Relaxed point defects in SrSiCu2S4 (P3121)

Each is one defect in a periodic cell, named by the atoms that it adds and removes. Nearby atoms may have rearranged, and its site needn't be the most stable one. Unless it was free, the lattice is the bulk crystal's, which may come from another functional.

Cu in place of one S atom (Cu19S35Si9Sr9, charge -4, atomic moments summing to 0.4 μB), loosely relaxed in r2SCAN:
72
Lattice="9.089 5.2475 0 0 10.495 0 0 0 15.0571" pbc="T T T"
Sr 4.624 8.118 0.051
S 1.688 7.925 0.837
S 7.715 7.937 0.809
S 4.592 2.754 0.918
Cu 5.312 4.882 1.377
Cu 2.231 10.09 1.383
Cu 8.321 10.115 1.357
S 1.31 4.825 2.468
S 7.391 4.796 2.454
Si 2.143 6.797 2.541
Si 8.213 6.765 2.489
S 4.304 10.074 2.503
S 1.237 1.27 2.601
S 7.262 11.75 2.582
Si 5.145 12.034 2.561
S 4.26 6.47 2.676
Cu 2.205 3.144 3.716
Cu 5.201 8.366 3.722
Cu 8.16 13.608 3.794
S 7.412 7.885 4.096
S 4.38 2.579 4.242
S 1.312 7.866 4.187
Sr 8.771 10.634 5.003
Sr 5.851 5.289 5.135
Sr 2.597 10.555 5.132
S 1.415 2.768 5.851
S 4.339 8.009 5.851
S 7.43 13.263 5.947
Cu 8.318 7.604 6.197
Cu 2.155 7.617 6.367
Cu 5.28 12.702 6.388
S 7.217 9.399 7.151
Si 2.245 3.81 7.535
S 4.361 4.072 7.516
S 1.417 5.761 7.457
S 7.466 6.027 7.479
Si 5.174 9.069 7.494
S 1.102 9.327 7.548
S 4.32 11.016 7.61
Si 7.915 14.335 7.932
Cu 8.474 10.617 8.422
Cu 5.508 5.722 8.724
Cu 2.251 10.89 8.746
S 1.775 2.62 9.226
S 4.8 7.883 9.224
S 7.982 12.413 9.65
Sr 1.785 7.598 9.935
Sr 7.834 7.804 10.077
Sr 4.939 12.783 10.073
Cu 8.917 10.616 10.74
S 6.175 5.047 10.893
S 3.02 10.379 10.928
Cu 1.824 4.165 10.967
Cu 4.545 8.706 11.4
Cu 7.616 13.803 11.479
S 0.37 1.691 12.483
S 3.501 3.546 12.524
Si 4.806 5.232 12.536
Cu 1.374 5.983 12.49
Si 7.681 10.43 12.497
S 3.518 6.922 12.573
S 0.523 8.697 12.605
Si 1.64 10.482 12.567
S 6.349 12.182 12.718
S 6.309 8.765 12.829
Cu 7.547 6.989 13.686
Cu 4.445 12.32 13.849
S 6.062 5.348 14.268
S 2.906 10.714 14.287
S 8.985 10.658 14.277
Sr 1.584 2.985 14.935
Sr 7.797 13.325 14.998

Cu in place of one Sr atom (Cu19S36Si9Sr8, charge -1), relaxed in r2SCAN:
72
Lattice="9.089 5.2475 0 0 10.495 0 0 0 15.0571" pbc="T T T"
Sr 1.644 2.879 0.015
Sr 4.671 8.136 0.048
Sr 7.722 13.39 0.006
S 1.676 7.932 0.826
S 7.663 7.963 0.819
S 4.693 13.182 0.802
Cu 5.3 4.854 1.35
Cu 2.249 10.088 1.379
Cu 8.333 10.098 1.353
S 1.34 4.748 2.409
S 7.401 4.783 2.411
Si 2.145 6.72 2.532
Si 8.233 6.757 2.494
Si 5.167 12.037 2.538
S 1.231 1.254 2.558
S 4.275 6.487 2.587
S 7.277 11.711 2.581
S 4.205 10.13 2.729
Cu 2.197 3.008 3.731
Cu 8.253 13.563 3.685
Cu 5.184 8.374 3.812
S 4.42 2.721 4.136
S 1.339 7.761 4.168
S 7.415 7.795 4.173
Sr 5.821 5.244 5.017
Sr 8.807 10.487 5.013
Cu 4.202 10.74 4.985
S 1.354 2.721 5.846
S 4.426 7.718 5.895
S 7.429 13.197 5.851
Cu 8.273 7.435 6.346
Cu 2.207 7.516 6.276
Cu 5.233 12.687 6.288
S 4.22 10.857 7.295
Si 2.136 3.763 7.499
S 4.268 4 7.472
Si 5.154 8.928 7.464
S 1.234 9.217 7.5
S 7.267 9.262 7.455
Si 8.235 14.234 7.541
S 1.333 5.734 7.612
S 7.4 5.708 7.618
Cu 5.304 5.635 8.71
Cu 2.259 10.893 8.656
Cu 8.332 10.878 8.698
S 1.653 2.54 9.196
S 4.674 7.796 9.218
S 7.647 13.011 9.201
Sr 1.657 7.581 10.017
Sr 7.718 7.586 10.02
Sr 4.672 12.818 9.98
S 6.048 5.073 10.879
S 3.022 10.338 10.853
S 9.068 10.314 10.873
Cu 1.545 3.437 11.34
Cu 4.571 8.701 11.348
Cu 7.608 13.925 11.34
S 0.419 1.692 12.474
Si 4.734 5.248 12.541
S 3.446 6.949 12.474
Si 1.722 10.496 12.54
Si 7.758 10.493 12.541
S 6.464 12.188 12.456
S 3.458 3.541 12.595
S 0.435 8.795 12.596
S 6.475 8.794 12.614
Cu 1.517 7.035 13.712
Cu 7.577 7.041 13.711
Cu 4.545 12.274 13.701
S 6.022 5.419 14.225
S 3.005 10.652 14.241
S 9.046 10.673 14.225

Cu in place of one Sr atom (Cu19S36Si9Sr8, charge -2, atomic moments summing to 0.5 μB), relaxed in r2SCAN:
72
Lattice="9.089 5.2475 0 0 10.495 0 0 0 15.0571" pbc="T T T"
Sr 1.641 2.856 0.045
Sr 4.654 8.127 0.021
Sr 7.691 13.388 0
S 1.643 7.903 0.826
S 7.679 7.941 0.826
S 4.679 13.184 0.821
Cu 5.281 4.847 1.364
Cu 2.244 10.047 1.368
Cu 8.353 10.075 1.359
S 1.343 4.716 2.424
S 7.392 4.758 2.401
S 4.349 10.018 2.358
Si 2.128 6.696 2.537
Si 8.247 6.712 2.492
S 7.321 11.75 2.502
Si 5.19 11.954 2.53
S 1.244 1.194 2.556
S 4.259 6.484 2.591
Cu 2.192 2.959 3.726
Cu 8.241 13.559 3.705
Cu 5.188 8.471 3.81
S 4.397 2.594 4.139
S 1.318 7.729 4.172
S 7.4 7.717 4.166
Sr 5.747 5.242 5.007
Sr 8.602 10.487 5.008
Cu 5.191 10.587 4.991
S 1.325 2.768 5.84
S 4.4 7.861 5.891
S 7.408 13.261 5.86
Cu 8.261 7.434 6.338
Cu 2.194 7.535 6.284
Cu 5.214 12.617 6.292
Si 2.115 3.792 7.492
S 4.248 4.012 7.46
Si 5.172 9.018 7.496
S 7.301 9.228 7.532
S 1.239 9.275 7.486
Si 8.241 14.275 7.537
S 7.378 5.732 7.622
S 1.324 5.767 7.604
S 4.328 10.956 7.618
Cu 5.274 5.648 8.697
Cu 2.244 10.919 8.682
Cu 8.33 10.906 8.695
S 1.626 2.568 9.194
S 4.66 7.802 9.213
S 7.659 13.042 9.199
Sr 1.647 7.617 9.987
Sr 7.697 7.586 10.027
Sr 4.66 12.83 9.994
S 6.01 5.081 10.878
S 2.983 10.34 10.873
S 9.051 10.338 10.878
Cu 1.518 3.451 11.34
Cu 4.548 8.702 11.343
Cu 7.572 13.941 11.342
S 0.386 1.7 12.467
Si 4.702 5.25 12.544
S 3.41 6.946 12.455
Si 1.683 10.501 12.541
Si 7.741 10.499 12.541
S 6.439 12.189 12.46
S 3.428 3.543 12.606
S 0.398 8.799 12.598
S 6.455 8.8 12.611
Cu 1.491 7.04 13.709
Cu 7.55 7.043 13.715
Cu 4.521 12.286 13.731
S 5.994 5.423 14.223
S 2.961 10.657 14.225
S 9.033 10.663 14.218

Cu in place of one Si atom (Cu19S36Si8Sr9, charge -3), relaxed in r2SCAN:
72
Lattice="9.089 5.2475 0 0 10.495 0 0 0 15.0571" pbc="T T T"
S 1.681 7.939 0.831
S 4.736 2.734 0.861
S 7.715 7.917 0.852
Cu 2.376 10.139 1.338
Cu 8.384 10.061 1.334
Cu 5.341 4.877 1.353
S 1.36 4.761 2.431
S 7.411 4.779 2.453
Si 2.176 6.731 2.485
Si 8.249 6.735 2.521
S 4.405 10.045 2.537
Si 5.233 12.012 2.515
S 1.266 1.199 2.623
S 4.295 6.483 2.603
S 7.347 11.705 2.593
Cu 2.213 3.071 3.697
Cu 5.27 8.324 3.726
Cu 8.293 13.566 3.679
S 4.413 2.574 4.182
S 1.389 7.773 4.179
S 7.451 7.779 4.202
Sr 5.744 5.241 5.018
Sr 2.72 10.485 5.017
Sr 8.797 10.49 5.02
S 4.423 7.92 5.846
S 7.451 13.211 5.824
S 1.391 2.718 5.854
Cu 2.24 7.42 6.346
Cu 5.285 12.663 6.312
Cu 8.307 7.433 6.36
S 1.259 9.268 7.437
S 4.293 3.995 7.457
Si 5.221 8.976 7.53
S 7.337 9.267 7.471
S 4.395 10.945 7.502
Si 8.24 14.251 7.516
Si 2.173 3.759 7.557
S 1.36 5.73 7.605
S 7.411 5.717 7.58
Cu 5.341 5.617 8.71
Cu 2.35 10.852 8.719
Cu 8.38 10.93 8.719
S 1.659 2.549 9.213
S 4.711 7.755 9.182
S 7.683 13.064 9.179
Sr 4.647 12.755 10.081
Sr 7.744 7.561 10.152
Sr 1.613 7.889 10.251
S 3.146 10.376 10.782
S 6.014 5.056 10.88
S 9.06 10.387 10.872
Cu 4.61 8.766 11.304
Cu 1.471 3.453 11.432
Cu 7.577 13.91 11.374
S 0.309 1.755 12.43
Si 4.692 5.251 12.544
S 3.434 6.963 12.471
Cu 1.741 10.51 12.549
Si 7.744 10.499 12.545
S 6.42 12.166 12.456
S 3.452 3.529 12.609
S 6.44 8.82 12.614
S 0.305 8.76 12.67
Cu 1.453 7.038 13.625
Cu 7.556 7.048 13.693
Cu 4.597 12.221 13.772
S 5.982 5.456 14.233
S 9.039 10.629 14.234
S 3.15 10.613 14.325
Sr 1.617 2.598 14.856
Sr 7.741 13.408 14.946
Sr 4.652 8.228 15.009

Cu in place of one Si atom (Cu19S36Si8Sr9, charge -2, atomic moments summing to 0.9 μB), relaxed in r2SCAN:
72
Lattice="9.089 5.2475 0 0 10.495 0 0 0 15.0571" pbc="T T T"
S 1.683 7.949 0.829
S 7.724 7.922 0.845
S 4.729 13.216 0.854
Cu 5.335 4.867 1.349
Cu 2.369 10.138 1.338
Cu 8.384 10.066 1.331
S 1.363 4.761 2.421
S 7.407 4.779 2.448
Si 2.181 6.731 2.486
Si 8.247 6.735 2.521
S 4.404 10.038 2.527
Si 5.231 12.002 2.519
S 1.265 1.202 2.621
S 4.298 6.478 2.598
S 7.347 11.71 2.584
Cu 2.215 3.072 3.697
Cu 5.268 8.318 3.722
Cu 8.292 13.567 3.682
S 4.415 2.569 4.181
S 1.388 7.769 4.176
S 7.451 7.782 4.196
Sr 5.745 5.241 5.02
Sr 2.72 10.485 5.017
Sr 8.799 10.49 5.02
S 4.423 7.925 5.846
S 7.451 13.209 5.829
S 1.391 2.721 5.854
Cu 2.241 7.419 6.343
Cu 5.283 12.667 6.316
Cu 8.307 7.433 6.356
S 1.26 9.265 7.436
S 4.295 3.994 7.465
Si 5.221 8.981 7.526
S 7.337 9.264 7.472
S 4.394 10.947 7.512
Si 8.24 14.25 7.517
Si 2.175 3.759 7.553
S 1.364 5.731 7.615
S 7.413 5.716 7.584
Cu 5.341 5.618 8.708
Cu 2.343 10.849 8.718
Cu 8.378 10.922 8.719
S 1.663 2.542 9.212
S 4.713 7.758 9.184
S 7.695 13.061 9.19
Sr 7.73 7.564 10.111
Sr 4.656 12.753 10.062
Sr 1.632 7.819 10.179
S 3.135 10.349 10.779
S 5.999 5.062 10.883
S 9.076 10.367 10.875
Cu 4.618 8.755 11.302
Cu 1.46 3.425 11.434
Cu 7.559 13.931 11.385
S 0.3 1.722 12.447
Si 4.68 5.256 12.548
S 3.424 6.972 12.472
Si 7.759 10.5 12.546
S 6.44 12.174 12.456
S 3.446 3.524 12.613
S 6.453 8.823 12.618
Cu 1.742 10.513 12.554
S 0.293 8.811 12.654
Cu 1.426 7.084 13.617
Cu 7.548 7.043 13.693
Cu 4.603 12.235 13.773
S 5.977 5.453 14.231
S 9.057 10.652 14.229
S 3.153 10.616 14.324
Sr 1.633 2.651 14.923
Sr 4.669 8.214 15.036
Sr 7.731 13.415 14.997

Si in place of one S atom (Cu18S35Si10Sr9, charge -2), loosely relaxed in r2SCAN:
72
Lattice="9.089 5.2475 0 0 10.495 0 0 0 15.0571" pbc="T T T"
S 1.694 7.916 0.798
S 7.725 7.928 0.837
S 4.677 13.191 0.863
Cu 5.327 4.849 1.344
Cu 2.286 10.079 1.344
Cu 8.336 10.096 1.376
S 7.399 4.761 2.44
S 1.335 4.773 2.463
Si 2.166 6.742 2.494
Si 8.228 6.724 2.502
S 4.359 10.018 2.458
Si 5.184 11.984 2.531
S 1.254 1.218 2.577
S 4.281 6.457 2.6
S 7.292 11.701 2.624
Cu 2.194 3.066 3.713
Cu 5.237 8.31 3.707
Cu 8.254 13.561 3.701
S 4.386 2.54 4.198
S 1.365 7.807 4.156
S 7.433 7.768 4.178
Sr 5.743 5.248 5.038
Sr 2.7 10.496 5.021
Sr 8.778 10.496 5.023
S 4.39 7.955 5.839
S 7.429 13.234 5.839
S 1.385 2.686 5.853
Cu 2.223 7.416 6.311
Cu 8.294 7.444 6.345
Cu 5.26 12.698 6.355
S 1.247 9.28 7.422
S 7.31 9.303 7.368
Si 2.184 3.753 7.536
S 4.303 4.037 7.477
S 1.336 5.708 7.512
Si 5.225 9.013 7.495
Si 8.212 14.284 7.534
S 7.406 5.762 7.589
S 4.38 10.968 7.569
Cu 5.351 5.676 8.735
Cu 2.323 10.858 8.699
Cu 8.369 10.809 8.803
S 1.731 2.505 9.195
S 4.728 7.833 9.194
S 7.728 13.044 9.166
Sr 1.701 7.628 9.999
Sr 7.79 7.78 10.101
Sr 4.739 12.813 10.077
Si 0.198 5.178 10.839
S 6.081 5.089 10.88
S 3.023 10.325 10.899
Cu 7.607 13.889 11.348
Cu 1.569 3.464 11.377
Cu 4.604 8.7 11.371
S 0.429 1.682 12.484
Si 4.755 5.236 12.539
S 3.477 6.937 12.483
Si 7.825 10.507 12.464
S 6.439 12.205 12.517
S 3.494 3.523 12.622
S 0.438 8.774 12.612
Si 1.694 10.48 12.569
S 6.434 8.825 12.714
Cu 1.475 6.919 13.583
Cu 7.571 7.048 13.68
Cu 4.556 12.283 13.759
S 6.046 5.401 14.238
S 2.994 10.673 14.25
S 8.996 10.676 14.316
Sr 1.625 2.958 14.986
Sr 4.69 8.133 15.032
Sr 7.718 13.333 15.013

Si in place of one S atom (Cu18S35Si10Sr9, charge -1, atomic moments summing to 0.5 μB), relaxed in r2SCAN:
72
Lattice="9.089 5.2475 0 0 10.495 0 0 0 15.0571" pbc="T T T"
S 1.689 7.926 0.803
S 7.728 7.936 0.834
S 4.683 13.197 0.866
Cu 5.326 4.856 1.346
Cu 2.28 10.087 1.342
Cu 8.331 10.095 1.403
S 7.398 4.768 2.442
S 4.359 10.021 2.443
S 1.34 4.775 2.459
Si 2.171 6.742 2.494
Si 8.228 6.73 2.506
Si 5.184 11.984 2.532
S 1.253 1.222 2.577
S 4.285 6.466 2.596
S 7.293 11.714 2.624
Cu 2.196 3.068 3.713
Cu 5.242 8.321 3.696
Cu 8.261 13.568 3.701
S 4.387 2.539 4.198
S 1.37 7.804 4.157
S 7.434 7.78 4.177
Sr 5.737 5.25 5.022
Sr 2.706 10.5 5.011
Sr 8.777 10.499 5.015
S 4.405 7.969 5.836
S 7.435 13.228 5.843
S 1.384 2.697 5.856
Cu 2.235 7.432 6.308
Cu 8.293 7.458 6.344
Cu 5.264 12.696 6.348
S 1.254 9.286 7.43
S 7.318 9.309 7.404
Si 2.181 3.756 7.536
S 4.297 4.028 7.47
S 1.349 5.72 7.514
Si 5.221 9.023 7.499
Si 8.222 14.283 7.523
S 7.404 5.756 7.576
S 4.378 10.976 7.577
Cu 5.341 5.66 8.712
Cu 2.314 10.878 8.7
Cu 8.388 10.831 8.817
S 1.715 2.524 9.211
S 4.722 7.817 9.185
S 7.739 13.058 9.177
Sr 1.723 7.611 9.959
Sr 7.758 7.65 10.038
Sr 4.736 12.816 10.058
Si 0.13 5.071 10.844
S 6.065 5.089 10.871
S 3.031 10.32 10.883
Cu 7.598 13.915 11.349
Cu 1.6 3.485 11.422
Cu 4.591 8.684 11.352
S 0.431 1.685 12.464
Si 4.755 5.243 12.544
S 3.455 6.932 12.467
Si 1.705 10.475 12.547
Si 7.768 10.505 12.545
S 6.448 12.217 12.532
S 3.521 3.511 12.637
S 0.437 8.765 12.59
S 6.451 8.794 12.658
Cu 1.474 6.932 13.605
Cu 7.585 7.043 13.691
Cu 4.569 12.266 13.786
S 6.043 5.416 14.236
S 2.989 10.667 14.236
S 8.988 10.689 14.327
Sr 1.64 2.936 15.02
Sr 4.688 8.134 15.038
Sr 7.725 13.371 15.047

Si in place of one Cu atom (Cu17S36Si10Sr9, charge +3), loosely relaxed in r2SCAN:
72
Lattice="9.089 5.2475 0 0 10.495 0 0 0 15.0571" pbc="T T T"
Sr 4.669 8.144 0.061
Sr 7.767 13.421 0.071
Sr 1.714 2.892 0.202
S 7.77 7.926 0.824
S 1.673 7.953 0.843
S 4.725 13.202 0.808
Cu 5.296 4.858 1.358
Cu 2.276 10.09 1.426
Cu 8.362 10.095 1.36
S 7.376 4.768 2.436
S 4.381 10.021 2.427
S 1.327 4.781 2.502
Si 2.172 6.742 2.538
Si 8.22 6.716 2.532
Si 5.206 11.978 2.506
S 1.243 1.207 2.649
S 4.286 6.476 2.593
S 7.319 11.717 2.577
Cu 5.247 8.328 3.699
Cu 8.256 13.561 3.702
Cu 2.189 3.061 3.751
S 4.391 2.542 4.166
S 1.36 7.795 4.196
S 7.432 7.792 4.184
Sr 5.73 5.24 4.989
Sr 2.733 10.472 4.988
Sr 8.728 10.498 5.004
S 4.423 7.953 5.843
S 1.372 2.685 5.95
S 7.44 13.189 5.86
Cu 8.259 7.437 6.346
Cu 2.245 7.481 6.34
Cu 5.266 12.663 6.293
S 1.26 9.314 7.449
Si 2.205 3.848 7.491
S 4.301 3.972 7.492
Si 5.189 9.005 7.514
S 7.315 9.251 7.504
Si 8.242 14.252 7.509
S 7.374 5.7 7.585
S 1.365 5.769 7.608
S 4.36 10.969 7.569
Cu 8.353 10.909 8.623
Cu 5.275 5.642 8.66
Cu 2.329 10.854 8.746
S 4.653 7.786 9.193
S 7.82 13.025 9.237
S 1.659 2.561 9.293
Sr 4.923 12.715 9.924
Sr 7.557 7.499 9.959
Sr 1.707 7.689 9.976
S 6.001 5.015 10.818
S 0.106 4.989 10.91
S 3.122 10.37 10.878
Si 1.502 3.35 11.324
Cu 4.59 8.666 11.342
Cu 7.662 13.989 11.345
S 0.459 1.777 12.393
S 3.385 6.94 12.417
S 3.36 3.49 12.482
Si 4.727 5.319 12.469
Si 1.835 10.497 12.539
S 6.562 12.195 12.465
S 6.499 8.783 12.585
S 0.449 8.904 12.613
Si 7.782 10.462 12.662
Cu 1.509 7.111 13.738
Cu 7.452 7.075 13.782
Cu 4.678 12.19 13.766
S 0.05 5.401 14.247
S 5.957 5.388 14.182
S 2.994 10.722 14.273

Si in place of one Cu atom (Cu17S36Si10Sr9, charge +2, atomic moments summing to 0.6 μB), loosely relaxed in r2SCAN:
72
Lattice="9.089 5.2475 0 0 10.495 0 0 0 15.0571" pbc="T T T"
Sr 4.7 8.131 0.043
Sr 7.781 13.413 0.063
Sr 1.736 2.893 0.154
S 1.69 7.931 0.826
S 7.792 7.934 0.809
S 4.738 13.21 0.854
Cu 5.351 4.876 1.346
Cu 8.378 10.104 1.332
Cu 2.293 10.078 1.394
S 4.384 10.019 2.44
S 1.341 4.775 2.477
S 7.406 4.778 2.454
Si 2.179 6.734 2.528
Si 8.244 6.732 2.519
Si 5.221 11.974 2.526
S 1.266 1.202 2.631
S 4.293 6.467 2.591
S 7.334 11.706 2.586
Cu 2.207 3.06 3.73
Cu 5.236 8.316 3.707
Cu 8.257 13.56 3.711
S 1.36 7.787 4.185
S 7.429 7.789 4.174
S 4.401 13.016 4.194
Sr 5.72 5.233 5.002
Sr 2.714 10.471 5.003
Sr 8.743 10.49 4.995
S 4.382 7.944 5.841
S 1.366 2.696 5.906
S 7.431 13.196 5.861
Cu 2.203 7.442 6.342
Cu 8.26 7.435 6.336
Cu 5.258 12.673 6.336
Si 2.17 3.803 7.517
S 4.273 3.977 7.515
Si 5.163 8.995 7.508
S 1.249 9.295 7.462
S 7.279 9.25 7.452
Si 8.226 14.272 7.509
S 1.327 5.738 7.612
S 7.36 5.718 7.577
S 4.353 10.967 7.584
Cu 8.27 10.932 8.587
Cu 5.272 5.635 8.697
Cu 2.311 10.87 8.741
S 1.583 2.53 9.239
S 4.635 7.78 9.188
S 7.771 13.058 9.219
Sr 7.563 7.532 9.985
Sr 1.671 7.629 10.01
Sr 4.866 12.753 9.991
S 8.888 10.246 10.776
S 6.034 5.041 10.851
S 3.112 10.352 10.872
Si 1.569 3.581 11.273
Cu 4.572 8.637 11.348
Cu 7.656 13.983 11.357
S 0.524 1.855 12.364
S 3.422 6.873 12.424
Si 4.775 5.232 12.546
Si 1.822 10.541 12.526
S 6.546 12.215 12.509
S 6.449 8.78 12.642
S 0.459 8.912 12.616
Si 7.73 10.467 12.608
S 3.582 3.418 12.682
Cu 1.53 7.083 13.699
Cu 7.599 7.084 13.715
Cu 4.684 12.206 13.832
S 0.05 5.379 14.18
S 6.07 5.431 14.212
S 3 10.701 14.266

One Cu vacancy (Cu41S84Si21Sr21, charge -1), relaxed in r2SCAN:
167
Lattice="3.0297 15.7426 0 -12.1186 10.495 0 -3.0297 5.2475 15.0571" pbc="T T T"
Sr -1.365 8.141 0
Sr -4.379 13.384 -0.001
Sr 1.68 13.392 -0.001
S -1.374 2.701 0.84
S -4.389 7.939 0.84
S -7.419 13.186 0.826
S -1.356 13.191 0.837
S -10.455 18.434 0.832
S -4.397 18.433 0.834
S -7.429 23.685 0.828
Cu -0.736 4.852 1.346
Cu -9.81 10.103 1.292
Cu -3.761 10.1 1.343
Cu -6.788 15.343 1.346
Cu -0.747 15.351 1.339
Cu -3.757 20.592 1.321
Cu -9.809 20.576 1.355
S -7.746 10.015 2.428
S -10.772 15.265 2.429
S -4.713 15.261 2.447
S 1.337 15.264 2.444
S -7.736 20.511 2.449
Si -0.86 1.485 2.51
S -4.717 4.769 2.451
Si -3.886 6.734 2.516
S -1.684 10.017 2.454
Si -6.917 11.977 2.503
Si -0.854 11.981 2.514
Si -9.946 17.227 2.509
Si -3.891 17.228 2.513
Si -6.91 22.482 2.501
S -1.77 6.472 2.588
S -10.863 11.709 2.562
S -4.8 11.719 2.583
S 1.262 11.714 2.584
S -7.829 16.97 2.578
S -1.775 16.97 2.585
S -4.794 22.222 2.565
Cu -6.857 8.321 3.69
Cu -0.81 8.313 3.71
Cu -9.903 13.558 3.677
Cu -3.838 13.56 3.712
Cu -6.879 18.804 3.72
Cu -0.814 18.81 3.718
Cu -9.908 24.055 3.705
S -1.657 2.526 4.188
S -4.678 7.774 4.197
S -7.715 13.028 4.174
S -1.651 13.03 4.187
S -10.74 18.271 4.187
S -4.689 18.272 4.19
S -7.715 23.521 4.179
Sr -9.406 10.499 5.014
Sr -3.346 10.493 5.026
Sr -12.434 15.738 5.019
Sr -6.379 15.739 5.023
Sr -0.312 15.747 5.03
Sr -9.407 20.986 5.028
Sr -3.353 20.992 5.017
S -7.715 7.966 5.847
S -10.745 13.215 5.824
S -1.652 7.966 5.86
S -4.686 13.207 5.858
S -7.725 18.451 5.866
S -1.664 18.451 5.865
S -10.744 23.706 5.859
Cu -6.882 12.686 6.337
Cu -0.807 12.689 6.348
Cu -6.875 23.171 6.329
Cu -3.826 7.421 6.363
Cu -12.92 12.684 6.353
Cu -9.91 17.914 6.363
Cu -3.851 17.926 6.356
S -7.839 14.528 7.44
S -1.773 4.025 7.451
Si -6.922 9.016 7.523
Si -0.856 9.019 7.532
S -4.803 9.267 7.461
Si -9.956 14.225 7.531
Si -3.888 14.253 7.533
S -1.771 14.527 7.47
Si -6.922 19.499 7.537
Si -0.852 19.494 7.537
S -10.859 19.763 7.475
S -4.807 19.767 7.464
Si -9.945 24.756 7.531
S -7.83 25.009 7.459
S -4.719 5.715 7.598
S -7.749 10.977 7.598
S -1.689 10.982 7.597
S -10.796 16.198 7.583
S -4.725 16.214 7.602
S -7.745 21.466 7.6
S -10.769 26.721 7.612
Cu -9.853 10.925 8.68
Cu -3.767 10.875 8.718
Cu -12.883 16.134 8.737
Cu -6.795 16.112 8.739
Cu -0.715 16.135 8.74
Cu -9.815 21.376 8.725
Cu -3.763 21.385 8.707
S -1.374 7.809 9.198
S -4.408 13.033 9.196
S -10.435 13.069 9.211
S -7.423 18.282 9.21
S -1.354 18.289 9.214
S -10.456 23.535 9.201
S -4.4 23.54 9.194
Sr -4.386 7.592 10.041
Sr -1.36 12.848 10.042
Sr -4.38 18.084 10.042
Sr -7.419 23.345 10.043
Sr -7.493 12.88 10.068
Sr -10.456 18.023 10.06
Sr -10.342 28.618 10.09
S -12.167 15.548 10.847
S -9.139 10.317 10.872
S -3.037 10.33 10.873
S -6.053 15.58 10.891
S 0.003 15.574 10.887
S -9.1 20.811 10.878
S -3.042 20.824 10.87
Cu -7.556 8.707 11.347
Cu -4.509 13.939 11.337
Cu -1.492 8.694 11.356
Cu -7.538 19.191 11.363
Cu -1.478 19.208 11.358
Cu -10.574 24.427 11.36
S -2.619 6.957 12.483
Si -4.347 10.501 12.544
S -5.623 12.201 12.473
Si -13.442 15.744 12.493
S -8.625 17.428 12.496
S -2.593 17.445 12.477
Si -10.407 20.98 12.548
Si -4.34 20.993 12.548
S -11.696 22.681 12.48
S -5.626 22.692 12.477
S -8.647 27.948 12.51
S -5.643 8.806 12.605
S -8.649 14.042 12.623
S -2.607 14.045 12.613
Si -7.361 15.691 12.58
Si -1.312 15.74 12.552
S -11.689 19.278 12.611
S -5.623 19.291 12.618
S -8.659 24.515 12.616
Si -7.407 26.252 12.563
S -11.7 29.786 12.635
Cu -4.54 7.062 13.718
Cu -7.551 12.307 13.705
Cu -1.514 12.293 13.708
Cu -10.563 17.512 13.702
Cu -4.518 17.527 13.71
Cu -7.55 22.768 13.713
Cu -10.563 28.002 13.71
S -9.085 10.649 14.213
S -3.046 10.655 14.223
S -12.147 15.918 14.191
S -6.043 15.909 14.244
S -9.105 21.148 14.226
S -3.041 21.162 14.226
S -12.14 26.403 14.234
Sr -10.443 13.402 14.989
Sr -13.477 18.628 15.044
Sr -10.444 23.891 15.047
Sr -4.392 23.895 15.054
